Relaxed crystal structures

CaYSn6 (Fm-3m), relaxed in r2SCAN:
{"group": "Fm-3m", "cell": {"a": 9.43}, "sites": [["Ca", "4a", 0, 0, 0], ["Y", "4b", 0.5, 0.5, 0.5], ["Sn", "24d", 0, 0.25, 0.25]]}

CaLa2Sn (P4/mmm), relaxed in r2SCAN:
{"group": "P4/mmm", "cell": {"a": 5.018, "c": 5.103}, "sites": [["Sn", "1a", 0, 0, 0], ["Ca", "1c", 0.5, 0.5, 0], ["La", "2e", 0, 0.5, 0.5]]}

CaSnBi2 (P4/mmm), relaxed in r2SCAN:
{"group": "P4/mmm", "cell": {"a": 5.093, "c": 4.552}, "sites": [["Ca", "1a", 0, 0, 0], ["Sn", "1c", 0.5, 0.5, 0], ["Bi", "2e", 0, 0.5, 0.5]]}

CaInSn2 (P4/mmm), relaxed in r2SCAN:
{"group": "P4/mmm", "cell": {"a": 4.791, "c": 4.589}, "sites": [["Ca", "1a", 0, 0, 0], ["In", "1c", 0.5, 0.5, 0], ["Sn", "2e", 0, 0.5, 0.5]]}

SrCaSn6 (Fm-3m), relaxed in r2SCAN:
{"group": "Fm-3m", "cell": {"a": 9.579}, "sites": [["Ca", "4a", 0, 0, 0], ["Sr", "4b", 0.5, 0.5, 0.5], ["Sn", "24d", 0, 0.25, 0.25]]}

CaLa5Sn2 (I4/mmm), relaxed in r2SCAN:
{"group": "I4/mmm", "cell": {"a": 7.126, "c": 10.1}, "sites": [["Ca", "2a", 0, 0, 0], ["La", "2b", 0, 0, 0.5], ["La", "8f", 0.25, 0.25, 0.25], ["Sn", "4c", 0, 0.5, 0]]}

CaAlSn (P3m1), relaxed in r2SCAN:
{"group": "P3m1", "cell": {"a": 4.511, "c": 4.533}, "sites": [["Ca", "1a", 0, 0, 0], ["Al", "1b", "1/3", "2/3", 0.5523], ["Sn", "1c", "2/3", "1/3", 0.4629]]}

CaRh2Sn (Fm-3m), relaxed in PBE:
{"group": "Fm-3m", "cell": {"a": 6.593}, "sites": [["Ca", "4a", 0, 0, 0], ["Sn", "4b", 0.5, 0.5, 0.5], ["Rh", "8c", 0.25, 0.25, 0.25]]}

CaYRh4Sn2 (P4/mmm), relaxed in r2SCAN:
{"group": "P4/mmm", "cell": {"a": 4.683, "c": 6.489}, "sites": [["Ca", "1a", 0, 0, 0], ["Y", "1d", 0.5, 0.5, 0.5], ["Sn", "1c", 0.5, 0.5, 0], ["Sn", "1b", 0, 0, 0.5], ["Rh", "4i", 0, 0.5, 0.2521]]}

CaPb5Sn2 (I4/mmm), relaxed in PBE:
{"group": "I4/mmm", "cell": {"a": 7, "c": 9.958}, "sites": [["Ca", "2a", 0, 0, 0], ["Pb", "2b", 0, 0, 0.5], ["Pb", "8f", 0.25, 0.25, 0.25], ["Sn", "4c", 0, 0.5, 0]]}

CaIn5Sn2 (I4/mmm), relaxed in PBE:
{"group": "I4/mmm", "cell": {"a": 6.674, "c": 9.868}, "sites": [["Ca", "2a", 0, 0, 0], ["In", "2b", 0, 0, 0.5], ["In", "8f", 0.25, 0.25, 0.25], ["Sn", "4c", 0, 0.5, 0]]}

CaIn5Sn2 (P4/mmm), relaxed in r2SCAN:
{"group": "P4/mmm", "cell": {"a": 4.622, "c": 9.9}, "sites": [["Ca", "1a", 0, 0, 0], ["In", "1b", 0, 0, 0.5], ["Sn", "1c", 0.5, 0.5, 0], ["Sn", "1d", 0.5, 0.5, 0.5], ["In", "4i", 0, 0.5, 0.2509]]}
